Relaxed point defects in Mg2Sn2As3P (C2)

Each is one defect in a periodic cell, named by the atoms that it adds and removes. Nearby atoms may have rearranged, and its site needn't be the most stable one. Unless it was free, the lattice is the bulk crystal's, which may come from another functional.

One interstitial Ag atom (AgAs24Mg16P8Sn16), relaxed in r2SCAN with the lattice free:
65
Lattice="-0.005 -12.1635 0.0156 -10.5926 -6.0791 -5.4145 -5.1398 -12.1448 -16.1874" pbc="T T T"
Sn -15.094 -27.269 -19.567
P -10.435 -22.792 -18.875
Sn -12.436 -18.123 -18.333
Sn -12.422 -24.247 -18.242
As -14.45 -22.739 -17.553
As -7.796 -25.786 -17.523
As -7.799 -19.69 -17.518
Mg -9.807 -15.186 -16.955
Mg -9.809 -21.257 -16.94
As -11.815 -25.811 -16.215
As -11.829 -19.631 -16.226
Mg -7.125 -18.223 -15.458
Mg -7.06 -12.189 -15.482
As -9.118 -16.633 -14.872
As -9.099 -22.79 -14.827
Ag -11.211 -21.26 -14.156
Sn -11.174 -18.079 -14.177
Sn -4.517 -15.126 -14.159
Sn -11.178 -12.193 -14.155
P -6.471 -19.725 -13.497
P -6.495 -13.673 -13.487
Sn -8.383 -21.211 -12.776
Sn -8.468 -15.135 -12.827
As -3.867 -10.562 -12.151
As -10.476 -19.665 -12.12
As -10.508 -13.663 -12.107
Mg -5.863 -18.229 -11.512
Mg -5.852 -12.159 -11.533
As -7.862 -16.678 -10.794
As -7.849 -10.613 -10.772
Mg -3.241 -15.201 -10.068
Mg -9.852 -12.163 -10.061
Mg -3.21 -9.115 -10.066
Mg -9.847 -18.207 -9.997
As -5.234 -19.728 -9.452
As -11.881 -16.668 -9.461
As -11.865 -10.608 -9.468
As -5.227 -13.635 -9.449
Sn -7.258 -15.135 -8.754
Sn -7.239 -9.063 -8.745
P -2.579 -16.771 -8.079
P -9.238 -13.681 -8.104
P -2.588 -10.61 -8.088
P -9.235 -7.62 -8.116
Sn -11.217 -9.067 -7.452
Sn -4.619 -18.202 -7.403
Sn -11.225 -15.125 -7.445
Sn -4.56 -12.089 -7.437
As -6.627 -16.658 -6.721
As -6.588 -10.591 -6.724
Mg -8.633 -18.242 -6.153
Mg -1.97 -15.209 -6.07
Mg -8.606 -12.16 -6.148
Mg -1.961 -9.12 -6.113
As -3.932 -13.614 -5.393
As -10.595 -10.597 -5.416
As -3.943 -7.562 -5.378
Mg -5.91 -15.188 -4.675
Mg -5.916 -9.134 -4.651
As -7.927 -13.633 -4.084
As -7.95 -7.573 -4.125
Sn -3.315 -6.019 -3.363
Sn -3.31 -12.094 -3.347
P -5.277 -4.541 -2.739
As -0.008 -10.576 0.006
